Relaxed structures from a DFT study of interstitial H in amorphous In-Ga oxide (In:Ga = 1:5)

They can include metastable forms and reference structures, such as a clean host or a free molecule. Learned potentials proposed many of the starting structures, and made any amorphous part.

A periodic cell (Ga60HIn12O108, charge +1), relaxed in r2SCAN:
181
Lattice="12.9808 0 0 0 12.9808 0 0 0 12.9808" pbc="T T T"
O 6.428 9.875 0.086
Ga 1.057 10.447 0.052
O 12.77 11.809 0.075
O 10.509 8.351 0.507
O 8.397 0.709 0.631
Ga 0.677 7.363 0.612
O 4.549 2.109 0.741
O 2.096 3.657 0.84
O 2.497 7.349 0.795
O 0.351 1.717 0.916
O 12.287 4.283 0.88
Ga 5.91 6.217 1.01
O 7.69 3.82 1.083
O 9.129 10.872 1.069
Ga 12.65 0.083 1.394
Ga 3.906 3.726 1.426
O 5.165 7.902 1.383
In 10.787 2.818 1.614
In 10.692 6.533 1.625
Ga 5.083 0.379 1.703
O 10.91 0.631 1.738
Ga 7.673 2.055 1.669
Ga 5.826 9.772 1.845
O 1.499 10.352 1.784
Ga 9.395 12.566 1.794
Ga 10.117 9.527 1.864
O 7.508 6.284 1.977
O 12.733 6.896 2.092
Ga 0.669 3.462 2.157
O 4.766 5.261 2.156
Ga 3.483 8.033 2.222
O 5.966 11.715 2.215
O 10.089 4.78 2.496
O 4.045 9.823 2.468
O 3.459 12.913 2.578
O 6.344 1.376 2.71
Ga 2.832 11.155 2.845
Ga 8.112 4.672 2.865
O 8.982 2.5 2.968
O 11.034 10.662 2.951
O 0.331 12.558 2.999
O 9.842 8.034 3.061
O 12.006 2.935 3.285
O 3.654 3.175 3.264
O 7.094 9.594 3.262
O 1.069 4.875 3.435
O 8.664 12.257 3.487
O 1.385 2.21 3.58
In 7.717 7.585 3.638
In 0.037 10.469 3.591
O 2.58 7.494 3.727
Ga 7 11.484 3.7
Ga 3.031 1.365 3.761
O 6.546 3.965 3.809
Ga 0.817 6.843 3.768
Ga 5.169 5.224 3.974
O 12.721 8.418 4.21
In 12.675 1.102 4.274
O 8.511 5.728 4.34
Ga 6.244 2.269 4.449
In 11.22 4.543 4.36
O 1.968 10.522 4.353
Ga 2.387 4.002 4.469
O 5.828 6.9 4.456
Ga 10.977 8.05 4.62
Ga 9.341 1.927 4.707
In 10.177 11.583 4.842
O 10.681 0.736 4.903
O 4.662 1.431 4.896
O 2.65 0.05 5.149
O 3.729 5.19 5.157
O 12.202 11.504 5.342
O 6.194 12.043 5.296
O 7.7 1.562 5.407
O 11.019 6.355 5.366
O 9.76 3.578 5.585
O 1.045 6.292 5.619
O 10.252 9.407 5.602
Ga 4.445 12.603 5.64
In 2.971 7.125 5.947
O 8.06 7.767 5.904
O 2.375 2.876 6.049
O 12.295 3.927 6.204
Ga 6.244 7.281 6.238
Ga 2.15 10.485 6.166
O 0.268 1.085 6.327
In 8.934 5.757 6.319
O 3.936 10.887 6.344
O 8.776 11.339 6.444
O 5.921 3.072 6.467
Ga 8.598 9.426 6.575
Ga 4.131 2.61 6.667
O 1.673 8.791 6.714
O 4.69 8.062 6.77
H 11.455 9.579 6.787
Ga 2.093 0.514 6.877
Ga 12.975 5.539 6.891
Ga 12.616 12.312 6.891
O 6.756 9.768 6.966
Ga 7.006 11.696 7.008
Ga 7.508 2.003 7.24
O 6.874 5.782 7.151
O 4.063 0.721 7.295
Ga 0.609 2.751 7.341
Ga 10.632 3.387 7.296
O 1.366 11.777 7.282
O 9.417 1.956 7.638
O 11.988 9.743 7.616
Ga 4.914 9.792 7.555
Ga 0.27 8.384 7.841
O 7.039 0.37 7.989
Ga 5.917 4.447 7.999
O 10.095 5.082 7.976
O 12.249 6.797 8.028
O 4.109 3.862 8.112
O 1.03 4.433 8.061
O 2.771 6.587 8.133
O 11.387 12.513 8.179
O 9.223 9.184 8.335
O 1.749 1.587 8.418
O 11.971 2.586 8.377
O 5.59 11.375 8.401
O 7.159 3.2 8.656
Ga 2.666 4.85 8.733
Ga 10.159 0.772 8.829
O 3.569 9.489 8.934
In 10.49 10.739 8.86
Ga 4.601 12.834 8.857
Ga 10.935 6.12 9.402
Ga 2.833 7.873 9.409
O 9.111 12.294 9.413
O 1.005 8.46 9.549
O 2.975 12.329 9.606
Ga 8.267 8.493 9.688
O 5.744 5.3 9.754
Ga 7.309 12.932 9.858
Ga 1.764 0.684 10.047
O 6.573 7.978 9.98
O 9.005 6.76 10.114
Ga 11.954 2.838 10.2
O 5.451 0.521 10.3
Ga 3.04 10.631 10.322
O 10.534 1.713 10.386
Ga 7.104 2.958 10.453
O 11.526 4.713 10.538
O 0.066 0.501 10.607
O 2.851 4.841 10.563
Ga 7.187 6.144 10.593
O 11.446 7.555 10.64
O 11.727 10.502 10.559
O 7.932 1.401 10.903
Ga 12.755 8.928 10.851
Ga 4.612 4.55 11.02
O 3.515 7.517 11.095
O 7.209 11.546 11.086
O 5.416 2.935 11.207
O 7.914 4.446 11.151
O 9.072 9.146 11.219
O 1.517 10.587 11.288
O 0.385 3.165 11.36
O 4.443 10.285 11.435
Ga 12.082 12.165 11.367
O 2.711 1.467 11.51
Ga 9.983 7.602 11.815
In 5.397 8.407 11.763
Ga 9.483 1.255 11.936
Ga 4.598 1.391 11.898
In 8.938 10.997 12.02
O 10.332 12.556 11.975
Ga 12.632 4.729 12.096
O 0.847 6.131 12.186
Ga 2.754 6.161 12.167
Ga 5.741 11.348 12.153
O 6.498 6.663 12.272
Ga 1.504 2.347 12.606
O 9.95 2.896 12.709
Ga 8.854 4.404 12.693
O 4.241 5.144 12.741
O 9.861 5.939 12.747
O 0.135 8.854 12.674
O 5.021 12.819 12.89

A periodic cell (Ga60HIn12O108, charge +1), relaxed in HSE06:
181
Lattice="12.9808 0 0 0 12.9808 0 0 0 12.9808" pbc="T T T"
Ga 1.051 10.447 0.045
O 6.351 9.84 0.097
O 12.766 11.806 0.066
O 10.52 8.346 0.52
O 8.404 0.719 0.639
Ga 0.685 7.365 0.61
O 4.558 2.097 0.732
O 2.091 3.618 0.848
O 2.503 7.374 0.788
O 0.353 1.686 0.915
O 12.301 4.247 0.882
O 9.143 10.873 1.049
O 7.72 3.821 1.111
Ga 5.945 6.259 1.054
Ga 12.638 0.069 1.395
Ga 3.91 3.72 1.395
O 5.183 7.89 1.524
In 10.796 2.812 1.625
In 10.683 6.544 1.645
Ga 5.086 0.375 1.704
O 10.902 0.628 1.731
Ga 7.69 2.058 1.687
O 1.471 10.386 1.78
Ga 9.39 12.562 1.792
Ga 10.114 9.529 1.864
Ga 5.802 9.763 1.871
O 7.549 6.295 1.988
O 4.819 5.223 2.126
O 12.732 6.877 2.075
Ga 0.678 3.46 2.163
Ga 3.466 8.052 2.235
O 5.962 11.709 2.226
O 4.008 9.847 2.445
O 10.104 4.785 2.506
O 3.461 12.925 2.583
O 6.351 1.377 2.707
Ga 2.806 11.177 2.837
Ga 8.125 4.676 2.88
O 9.001 2.494 2.983
O 11.024 10.652 2.96
O 0.293 12.561 3.013
O 9.833 8.041 3.063
O 3.653 3.182 3.249
O 12.005 2.945 3.295
O 7.083 9.591 3.277
O 1.081 4.876 3.433
O 8.666 12.233 3.481
O 1.385 2.208 3.571
In 0.021 10.475 3.6
O 2.56 7.507 3.729
In 7.716 7.587 3.651
Ga 6.998 11.476 3.705
Ga 3.038 1.381 3.76
O 6.562 3.959 3.824
Ga 0.807 6.842 3.76
Ga 5.174 5.21 3.954
O 12.703 8.417 4.177
In 12.672 1.122 4.262
O 1.946 10.549 4.347
Ga 6.263 2.259 4.45
In 11.199 4.539 4.369
O 8.523 5.732 4.352
Ga 2.402 4.011 4.456
O 5.852 6.871 4.457
Ga 10.969 8.051 4.619
Ga 9.35 1.921 4.721
In 10.171 11.577 4.844
O 10.688 0.727 4.896
O 4.672 1.444 4.897
O 2.665 0.068 5.147
O 3.728 5.21 5.127
O 6.19 12.046 5.296
O 7.711 1.561 5.417
O 11.018 6.354 5.355
O 12.18 11.479 5.359
O 9.763 3.571 5.595
O 1.036 6.311 5.612
O 10.241 9.392 5.614
Ga 4.447 12.613 5.642
In 2.958 7.136 5.931
O 8.05 7.762 5.921
O 2.396 2.878 6.029
O 12.284 3.936 6.206
Ga 6.236 7.259 6.235
Ga 2.138 10.498 6.156
O 0.266 1.101 6.31
In 8.929 5.766 6.326
O 3.924 10.891 6.324
O 8.769 11.33 6.432
O 5.94 3.055 6.488
Ga 8.59 9.421 6.587
Ga 4.145 2.609 6.656
O 4.686 8.063 6.737
O 1.658 8.806 6.703
H 11.431 9.564 6.791
Ga 2.095 0.529 6.864
Ga 12.976 5.542 6.877
Ga 12.608 12.339 6.871
O 6.749 9.771 6.961
Ga 7.004 11.693 7.003
O 6.876 5.773 7.155
O 4.068 0.728 7.295
Ga 7.511 1.994 7.255
Ga 0.603 2.758 7.336
Ga 10.629 3.398 7.304
O 1.356 11.799 7.257
Ga 4.904 9.795 7.526
O 11.96 9.715 7.62
O 9.422 1.963 7.654
Ga 0.266 8.385 7.833
O 7.059 0.357 8.004
O 1.049 4.439 8.023
Ga 5.933 4.437 8.009
O 10.095 5.097 7.974
O 12.262 6.788 8.03
O 4.119 3.883 8.082
O 2.766 6.608 8.113
O 11.377 12.52 8.159
O 1.743 1.591 8.402
O 11.976 2.613 8.382
O 9.203 9.212 8.357
O 5.579 11.379 8.37
O 7.166 3.193 8.673
Ga 2.678 4.867 8.696
Ga 10.158 0.774 8.839
In 10.498 10.749 8.847
O 3.561 9.49 8.915
Ga 4.611 12.836 8.851
Ga 10.954 6.115 9.406
Ga 2.82 7.882 9.396
O 9.125 12.291 9.429
O 0.994 8.467 9.541
O 2.979 12.339 9.587
Ga 8.29 8.475 9.711
O 5.752 5.279 9.773
Ga 7.319 12.931 9.879
Ga 1.77 0.69 10.033
O 6.594 7.961 9.992
O 9.002 6.748 10.146
Ga 11.953 2.849 10.202
O 5.46 0.5 10.303
Ga 3.046 10.642 10.301
O 10.545 1.716 10.39
Ga 7.095 2.964 10.469
O 2.849 4.867 10.518
O 0.077 0.479 10.583
O 11.544 4.717 10.55
Ga 7.173 6.139 10.628
O 11.438 7.556 10.639
O 11.724 10.505 10.551
Ga 12.745 8.925 10.844
O 7.942 1.412 10.905
Ga 4.586 4.53 11.011
O 3.507 7.529 11.08
O 7.235 11.563 11.131
O 5.394 2.916 11.186
O 7.888 4.446 11.2
O 9.067 9.134 11.248
O 1.546 10.589 11.296
O 0.384 3.147 11.364
O 4.482 10.302 11.361
Ga 12.091 12.166 11.36
O 2.707 1.456 11.508
In 5.388 8.423 11.706
Ga 9.992 7.592 11.831
Ga 9.488 1.261 11.942
Ga 4.593 1.375 11.902
In 8.983 11.002 12
O 10.343 12.566 11.967
Ga 12.654 4.71 12.11
O 0.855 6.118 12.202
Ga 2.754 6.17 12.151
Ga 5.748 11.339 12.165
O 6.427 6.673 12.288
Ga 1.496 2.321 12.613
O 9.955 2.893 12.726
Ga 8.867 4.401 12.716
O 4.174 5.098 12.725
O 0.146 8.849 12.658
O 9.861 5.941 12.771
O 5.017 12.806 12.894

A periodic cell (Ga60HIn12O108, charge -1), relaxed in r2SCAN:
181
Lattice="12.9808 0 0 0 12.9808 0 0 0 12.9808" pbc="T T T"
Ga 1.061 10.572 0.011
O 12.738 11.884 0.031
O 6.287 9.796 0.156
O 10.617 8.301 0.461
O 8.332 0.693 0.626
O 12.019 4.675 0.65
Ga 0.776 7.472 0.597
O 4.679 2.094 0.808
O 2.588 7.364 0.792
O 0.008 1.876 0.896
O 2.027 3.423 0.874
O 9.18 10.78 0.996
O 7.589 3.777 1.088
Ga 5.949 6.222 1.087
Ga 12.516 0.115 1.387
Ga 3.864 3.683 1.403
In 10.934 2.858 1.514
In 10.876 6.39 1.476
O 5.237 7.846 1.638
Ga 7.654 2.024 1.694
O 1.51 10.354 1.748
Ga 9.337 12.49 1.725
Ga 5.116 0.344 1.766
O 10.795 0.633 1.807
Ga 10.162 9.437 1.842
Ga 5.834 9.715 1.938
O 7.514 6.217 2.075
O 12.843 6.988 2.079
O 4.786 5.21 2.162
Ga 0.792 3.271 2.327
Ga 3.502 8.021 2.279
O 5.987 11.674 2.271
O 10.056 4.726 2.385
O 4.038 9.819 2.499
O 3.48 12.904 2.629
O 6.366 1.341 2.795
Ga 2.831 11.155 2.826
Ga 8.136 4.582 2.873
O 11.046 10.609 2.911
O 0.292 12.529 2.917
O 8.913 2.551 3.004
O 9.94 7.93 3.026
O 12.016 3 3.279
O 3.576 3.144 3.258
O 7.144 9.562 3.329
O 1.199 4.839 3.362
In 0.056 10.441 3.515
O 8.667 12.211 3.466
O 1.318 1.985 3.574
In 7.871 7.537 3.683
Ga 3.014 1.355 3.826
Ga 0.82 6.826 3.75
O 2.572 7.498 3.756
Ga 7.023 11.439 3.751
O 6.566 3.991 3.895
Ga 5.254 5.328 3.984
O 12.765 8.438 4.234
In 10.978 4.534 4.328
O 1.973 10.535 4.338
In 12.633 0.934 4.373
O 8.744 5.601 4.351
Ga 6.218 2.283 4.493
Ga 2.493 4.138 4.504
O 5.987 6.946 4.514
Ga 11.021 8.066 4.64
Ga 9.267 1.847 4.679
In 10.19 11.525 4.819
O 10.605 0.677 4.885
O 4.644 1.423 4.919
O 2.629 0.048 5.232
O 3.821 5.28 5.159
O 12.271 11.578 5.226
O 11.259 6.344 5.334
O 6.155 12.008 5.324
O 7.648 1.512 5.471
O 10.163 9.448 5.48
O 9.654 3.467 5.613
O 1.064 6.191 5.566
Ga 4.408 12.61 5.7
O 8.245 7.655 5.888
O 2.403 2.964 5.992
In 2.878 7.126 5.996
Ga 2.184 10.435 6.141
O 12.176 3.937 6.167
O 0.286 1.191 6.335
Ga 6.258 7.504 6.303
O 3.948 10.858 6.343
In 8.71 5.629 6.383
O 8.619 11.251 6.386
O 5.879 3.09 6.493
Ga 8.611 9.356 6.586
Ga 4.091 2.586 6.696
Ga 12.728 5.656 6.725
O 4.535 8.042 6.749
O 1.575 8.795 6.725
Ga 1.926 0.473 6.921
O 6.685 9.279 6.981
Ga 12.565 11.625 7.007
Ga 7.025 11.86 6.992
Ga 0.565 2.817 7.249
O 6.741 5.866 7.175
O 4.117 0.726 7.333
Ga 7.511 2.053 7.284
Ga 10.615 3.357 7.259
O 1.389 11.696 7.301
Ga 4.883 9.733 7.549
O 9.388 1.989 7.762
O 12.11 9.965 7.788
O 11.199 12.483 7.824
O 10.042 5.059 7.894
Ga 0.178 8.478 7.905
O 0.914 4.502 7.972
Ga 5.809 4.498 8
O 12.129 6.89 8.007
O 7.021 0.433 8.072
O 4.014 3.892 8.11
O 2.643 6.661 8.194
O 5.72 11.315 8.268
O 1.736 1.613 8.433
O 11.941 2.564 8.364
O 9.171 9.255 8.384
O 7.15 3.311 8.624
Ga 2.537 4.897 8.694
Ga 10.311 0.79 8.805
Ga 4.807 12.852 8.842
O 3.503 9.539 8.925
In 10.524 10.761 8.906
Ga 10.763 6.139 9.332
O 9.204 12.351 9.443
Ga 2.712 7.957 9.464
O 3.131 12.438 9.574
Ga 8.197 8.447 9.658
O 0.872 8.511 9.655
O 5.652 5.242 9.793
O 8.916 6.705 9.947
O 6.501 7.89 9.931
H 12.362 12.123 9.865
Ga 7.466 12.925 9.979
Ga 2.017 0.853 10.1
Ga 11.953 2.972 10.156
Ga 3.196 10.75 10.332
O 5.616 0.398 10.377
Ga 7.135 3.002 10.409
O 11.403 4.756 10.44
O 10.82 1.557 10.458
O 2.798 4.894 10.515
Ga 7.088 6.118 10.601
O 8.082 1.508 10.819
O 11.331 7.371 10.753
O 11.214 10.175 10.813
Ga 12.503 8.809 10.922
Ga 4.499 4.404 11.004
O 3.499 7.595 11.109
O 4.788 10.396 11.137
O 5.476 2.881 11.187
O 7.89 4.476 11.156
O 0.597 0.855 11.274
O 0.377 3.401 11.292
O 7.518 11.619 11.307
Ga 12.183 12.565 11.331
O 8.708 8.944 11.377
O 1.78 10.854 11.393
O 2.931 1.759 11.48
In 5.411 8.447 11.695
Ga 12.589 4.96 11.936
Ga 9.826 7.557 11.864
In 9.382 10.836 11.905
Ga 9.505 1.249 11.973
Ga 4.697 1.377 11.989
Ga 2.776 6.178 12.126
O 0.885 6.28 12.12
O 10.427 12.645 12.11
Ga 5.949 11.358 12.201
O 6.363 6.636 12.299
Ga 1.301 2.272 12.477
O 0.217 8.941 12.629
O 9.9 2.904 12.706
Ga 8.76 4.378 12.742
O 4.1 4.988 12.734
O 9.552 6.004 12.809
O 5.069 12.768 12.942

A periodic cell (Ga60HIn12O108, charge -1), relaxed in HSE06:
181
Lattice="12.9808 0 0 0 12.9808 0 0 0 12.9808" pbc="T T T"
Ga 1.051 10.585 0.006
O 12.747 11.914 0.017
O 6.246 9.784 0.16
O 10.631 8.286 0.471
O 8.329 0.694 0.637
O 11.981 4.695 0.612
Ga 0.774 7.475 0.592
O 4.671 2.087 0.805
O 2.585 7.378 0.782
O 0.007 1.875 0.89
O 2.022 3.407 0.883
O 9.203 10.777 0.99
O 7.609 3.773 1.105
Ga 5.964 6.24 1.112
Ga 12.505 0.123 1.386
Ga 3.862 3.677 1.394
In 10.964 2.877 1.499
In 10.873 6.383 1.477
Ga 7.669 2.025 1.708
O 5.237 7.84 1.692
O 1.486 10.396 1.747
Ga 9.338 12.486 1.724
Ga 5.115 0.34 1.768
O 10.784 0.645 1.78
Ga 10.168 9.429 1.841
Ga 5.819 9.711 1.949
O 4.806 5.193 2.149
O 7.521 6.213 2.099
O 12.848 6.963 2.066
Ga 3.49 8.027 2.273
O 5.977 11.668 2.28
Ga 0.819 3.258 2.352
O 10.071 4.726 2.399
O 4.015 9.824 2.472
O 3.483 12.908 2.639
O 6.366 1.342 2.788
Ga 2.824 11.164 2.818
Ga 8.145 4.574 2.889
O 11.045 10.594 2.915
O 0.241 12.539 2.929
O 8.907 2.558 3.025
O 9.927 7.932 3.024
O 3.565 3.143 3.249
O 12.024 3.005 3.27
O 7.129 9.554 3.334
O 1.205 4.828 3.377
In 0.051 10.457 3.52
O 8.665 12.183 3.455
O 1.318 1.958 3.574
Ga 0.814 6.833 3.745
O 2.56 7.508 3.746
In 7.874 7.534 3.695
Ga 3.021 1.36 3.837
Ga 7.018 11.427 3.753
O 6.565 3.986 3.903
Ga 5.263 5.326 3.973
O 12.757 8.45 4.196
In 10.978 4.528 4.334
O 1.964 10.564 4.335
In 12.615 0.949 4.37
O 8.752 5.591 4.368
Ga 6.231 2.274 4.49
Ga 2.514 4.146 4.504
O 6.009 6.928 4.523
Ga 11.023 8.07 4.624
Ga 9.274 1.845 4.689
In 10.183 11.504 4.806
O 10.598 0.657 4.862
O 4.655 1.43 4.92
O 3.824 5.303 5.137
O 2.646 0.062 5.248
O 12.247 11.56 5.238
O 11.296 6.346 5.29
O 6.154 12.009 5.324
O 7.655 1.516 5.479
O 10.155 9.436 5.477
O 9.676 3.454 5.614
O 1.066 6.219 5.56
Ga 4.416 12.622 5.718
O 8.245 7.65 5.892
O 2.431 2.964 5.978
In 2.872 7.141 5.982
Ga 2.18 10.448 6.135
O 12.173 3.953 6.173
O 0.279 1.224 6.317
Ga 6.249 7.498 6.305
O 3.941 10.867 6.341
In 8.69 5.632 6.386
O 8.61 11.235 6.371
O 5.895 3.084 6.511
Ga 8.607 9.347 6.593
Ga 4.106 2.583 6.698
Ga 12.734 5.667 6.707
O 4.526 8.055 6.717
O 1.566 8.811 6.721
Ga 1.897 0.482 6.904
O 6.68 9.253 6.994
Ga 12.545 11.6 7.011
Ga 7.034 11.874 6.985
Ga 0.561 2.832 7.249
O 6.737 5.864 7.18
O 4.15 0.735 7.339
Ga 7.514 2.052 7.294
Ga 10.617 3.368 7.265
O 1.368 11.707 7.28
Ga 4.882 9.738 7.532
O 9.397 1.995 7.769
O 12.097 9.955 7.801
O 0.94 4.514 7.941
O 10.032 5.073 7.876
Ga 0.177 8.478 7.904
O 11.211 12.477 7.858
Ga 5.821 4.491 8.01
O 12.131 6.888 7.998
O 7.042 0.428 8.076
O 4.024 3.907 8.095
O 2.651 6.679 8.185
O 5.724 11.32 8.243
O 1.74 1.607 8.418
O 11.95 2.593 8.367
O 9.156 9.267 8.395
O 7.157 3.306 8.638
Ga 2.553 4.915 8.673
Ga 10.295 0.782 8.812
Ga 4.817 12.848 8.84
O 3.511 9.542 8.924
In 10.52 10.758 8.919
Ga 10.761 6.133 9.328
O 9.197 12.344 9.442
Ga 2.71 7.967 9.459
O 3.139 12.441 9.571
Ga 8.213 8.432 9.672
O 0.867 8.511 9.653
O 5.662 5.228 9.808
H 12.36 12.072 9.893
O 8.926 6.695 9.956
O 6.521 7.875 9.957
Ga 7.469 12.922 9.993
Ga 2.021 0.853 10.088
Ga 11.957 2.964 10.161
Ga 3.215 10.756 10.33
O 5.624 0.387 10.374
Ga 7.126 3 10.422
O 11.407 4.75 10.424
O 10.83 1.544 10.458
O 2.804 4.908 10.491
Ga 7.082 6.113 10.628
O 8.085 1.51 10.824
O 11.339 7.352 10.763
O 11.19 10.143 10.806
Ga 12.497 8.8 10.922
Ga 4.489 4.399 11.002
O 3.5 7.599 11.1
O 4.816 10.396 11.112
O 0.586 0.878 11.239
O 5.458 2.869 11.175
O 7.872 4.471 11.184
O 0.371 3.409 11.298
O 7.527 11.62 11.327
Ga 12.17 12.603 11.328
O 8.72 8.934 11.387
O 1.83 10.853 11.421
O 2.921 1.74 11.485
In 5.406 8.449 11.68
Ga 12.586 4.974 11.916
Ga 9.838 7.551 11.873
In 9.384 10.828 11.908
Ga 9.492 1.243 11.991
Ga 4.687 1.372 11.996
Ga 2.775 6.185 12.114
O 0.888 6.281 12.121
O 10.415 12.641 12.098
Ga 5.95 11.352 12.204
O 6.33 6.639 12.315
Ga 1.295 2.276 12.474
O 0.221 8.947 12.622
O 9.895 2.896 12.718
O 4.061 4.968 12.723
Ga 8.765 4.375 12.755
O 9.526 6.013 12.827
O 5.08 12.768 12.942

A periodic cell (Ga60In12O108), relaxed in r2SCAN:
180
Lattice="12.9808 0 0 0 12.9808 0 0 0 12.9808" pbc="T T T"
O 6.429 9.876 0.11
Ga 1.053 10.463 0.063
O 12.764 11.818 0.112
O 10.488 8.363 0.49
Ga 0.707 7.367 0.614
O 8.38 0.698 0.655
O 4.594 2.11 0.727
O 2.087 3.586 0.845
O 2.524 7.347 0.786
O 0.242 1.72 0.89
O 12.302 4.31 0.881
O 7.649 3.821 1.088
Ga 5.968 6.233 1.078
O 9.103 10.851 1.117
Ga 12.626 0.077 1.446
Ga 3.91 3.723 1.408
O 5.18 7.905 1.404
In 10.849 2.799 1.609
In 10.723 6.531 1.595
Ga 5.088 0.387 1.732
Ga 7.668 2.057 1.679
O 10.88 0.625 1.773
O 1.516 10.37 1.788
Ga 9.378 12.552 1.826
Ga 10.15 9.519 1.882
Ga 5.853 9.772 1.878
O 7.55 6.284 2.05
O 12.745 6.91 2.082
Ga 0.68 3.474 2.198
O 4.81 5.258 2.167
Ga 3.485 8.047 2.224
O 5.981 11.721 2.253
O 10.064 4.755 2.372
O 4.06 9.834 2.461
O 3.463 12.926 2.602
O 6.338 1.404 2.734
Ga 2.851 11.167 2.846
Ga 8.13 4.633 2.871
O 11.061 10.7 2.912
O 8.955 2.53 2.997
O 0.323 12.575 3.041
O 9.92 8.006 3.065
O 3.667 3.157 3.243
O 11.972 2.998 3.342
O 7.12 9.584 3.294
O 1.197 4.906 3.355
O 1.348 2.184 3.533
O 8.655 12.262 3.527
In 0.052 10.486 3.603
Ga 0.817 6.837 3.746
O 2.568 7.523 3.715
In 7.846 7.573 3.699
Ga 7.007 11.463 3.738
Ga 2.996 1.385 3.787
O 6.579 4.008 3.877
Ga 5.237 5.316 3.999
O 12.739 8.444 4.202
O 8.745 5.634 4.344
O 1.997 10.516 4.348
In 12.652 1.107 4.359
In 10.966 4.568 4.357
Ga 6.208 2.299 4.467
Ga 2.464 4.064 4.451
O 5.964 6.951 4.501
Ga 9.277 1.881 4.72
Ga 11.014 8.091 4.691
O 10.629 0.715 4.898
O 4.652 1.417 4.902
In 10.187 11.572 4.862
O 3.78 5.257 5.13
O 2.615 0.061 5.172
O 12.228 11.531 5.337
O 6.153 12.001 5.324
O 7.638 1.528 5.443
O 11.174 6.373 5.402
O 10.134 9.485 5.47
O 1.033 6.245 5.57
O 9.631 3.521 5.653
Ga 4.398 12.621 5.668
O 8.231 7.684 5.869
O 2.431 2.938 5.984
In 2.901 7.101 5.962
O 12.158 3.942 6.189
Ga 2.192 10.43 6.153
O 0.267 1.215 6.328
Ga 6.265 7.499 6.302
In 8.802 5.693 6.397
O 3.948 10.882 6.356
O 5.893 3.103 6.487
O 8.636 11.291 6.453
Ga 8.596 9.385 6.58
Ga 4.105 2.586 6.702
O 4.545 8.057 6.717
O 1.608 8.782 6.723
Ga 12.784 5.615 6.757
Ga 1.913 0.486 6.859
O 6.691 9.293 6.991
Ga 7.01 11.887 7.003
Ga 12.554 11.572 7.106
O 6.792 5.878 7.179
O 4.065 0.703 7.309
Ga 7.496 2.079 7.262
Ga 0.548 2.787 7.313
Ga 10.602 3.372 7.31
O 1.392 11.705 7.286
Ga 4.898 9.741 7.535
O 9.391 1.939 7.686
O 12.095 9.895 7.842
Ga 0.218 8.443 7.898
O 6.975 0.474 8.048
O 0.952 4.48 7.965
Ga 5.853 4.509 8.004
O 10.064 5.08 7.991
O 12.203 6.843 8.031
O 4.066 3.866 8.135
O 2.757 6.579 8.152
O 11.377 12.442 8.19
O 9.197 9.17 8.344
O 5.703 11.33 8.288
O 1.754 1.602 8.411
O 11.936 2.586 8.401
O 7.172 3.307 8.649
Ga 2.574 4.839 8.7
Ga 10.21 0.745 8.816
Ga 4.645 12.787 8.824
O 3.584 9.484 8.951
In 10.455 10.685 8.973
Ga 10.933 6.131 9.396
Ga 2.837 7.859 9.422
O 9.081 12.306 9.396
O 1.014 8.421 9.602
O 3.005 12.307 9.581
Ga 8.211 8.473 9.675
O 5.706 5.294 9.795
Ga 7.33 12.945 9.909
Ga 1.779 0.673 10.017
O 6.534 7.961 10.041
O 8.967 6.755 10.122
Ga 11.925 2.849 10.21
O 5.445 0.388 10.34
Ga 3.042 10.627 10.337
O 10.541 1.677 10.406
Ga 7.085 2.989 10.439
O 11.516 4.724 10.547
O 2.789 4.831 10.537
O 0.089 0.466 10.612
Ga 7.149 6.136 10.638
O 11.429 7.561 10.645
O 11.675 10.488 10.695
O 7.909 1.438 10.928
Ga 12.748 8.928 10.874
Ga 4.537 4.484 10.99
O 5.36 2.869 11.108
O 3.526 7.497 11.108
O 7.239 11.551 11.133
O 7.882 4.446 11.196
O 9.053 9.15 11.187
O 1.519 10.608 11.3
O 0.37 3.157 11.357
O 4.451 10.278 11.443
Ga 12.075 12.18 11.407
O 2.693 1.43 11.526
Ga 9.954 7.603 11.799
In 5.374 8.395 11.828
Ga 9.469 1.253 11.95
Ga 4.582 1.353 11.911
O 10.31 12.554 12.002
Ga 12.643 4.729 12.095
In 8.949 10.962 12.072
O 0.849 6.136 12.187
Ga 2.75 6.135 12.156
Ga 5.745 11.348 12.162
O 6.488 6.648 12.33
Ga 1.459 2.306 12.611
O 9.936 2.888 12.732
Ga 8.848 4.402 12.728
O 4.184 5.056 12.729
O 9.836 5.95 12.736
O 0.148 8.859 12.694
O 4.998 12.793 12.927
